Relaxed crystal structures

ScHf2N (P63/mmc), relaxed in r2SCAN:
{"group": "P6_3/mmc", "cell": {"a": 3.228, "c": 15.665}, "sites": [["Hf", "4f", "1/3", "2/3", 0.5817], ["N", "2a", 0, 0, 0], ["Sc", "2c", "1/3", "2/3", 0.25]]}

Sc2HfN (P63/mmc), relaxed in r2SCAN:
{"group": "P6_3/mmc", "cell": {"a": 3.177, "c": 15.976}, "sites": [["Sc", "4f", "1/3", "2/3", 0.5788], ["N", "2a", 0, 0, 0], ["Hf", "2c", "1/3", "2/3", 0.25]]}

Hf2FeTe (P63/mmc), relaxed in r2SCAN:
{"group": "P6_3/mmc", "cell": {"a": 3.649, "c": 14.47}, "sites": [["Hf", "4f", "1/3", "2/3", 0.607], ["Fe", "2a", 0, 0, 0], ["Te", "2c", "1/3", "2/3", 0.25]]}

Hf2NS (P63/mmc), relaxed in PBEsol:
{"group": "P6_3/mmc", "cell": {"a": 3.306, "c": 11.831}, "sites": [["Hf", "4f", "1/3", "2/3", 0.5991], ["N", "2a", 0, 0, 0], ["S", "2c", "1/3", "2/3", 0.25]]}

Hf2PTe (P63/mmc), relaxed in r2SCAN:
{"group": "P6_3/mmc", "cell": {"a": 3.871, "c": 12.87}, "sites": [["Hf", "4f", "1/3", "2/3", 0.5945], ["P", "2a", 0, 0, 0], ["Te", "2c", "1/3", "2/3", 0.25]]}

Sc2HfO (P63/mmc), relaxed in r2SCAN:
{"group": "P6_3/mmc", "cell": {"a": 3.182, "c": 15.591}, "sites": [["Sc", "4f", "1/3", "2/3", 0.5837], ["O", "2a", 0, 0, 0], ["Hf", "2c", "1/3", "2/3", 0.25]]}

HfZr2O (P63/mmc), relaxed in r2SCAN:
{"group": "P6_3/mmc", "cell": {"a": 3.235, "c": 15.657}, "sites": [["Zr", "4f", "1/3", "2/3", 0.5887], ["O", "2a", 0, 0, 0], ["Hf", "2c", "1/3", "2/3", 0.25]]}

Hf3C (P63/mmc), relaxed in r2SCAN:
{"group": "P6_3/mmc", "cell": {"a": 3.24, "c": 15.693}, "sites": [["Hf", "4f", "1/3", "2/3", 0.5825], ["C", "2a", 0, 0, 0], ["Hf", "2c", "1/3", "2/3", 0.25]]}
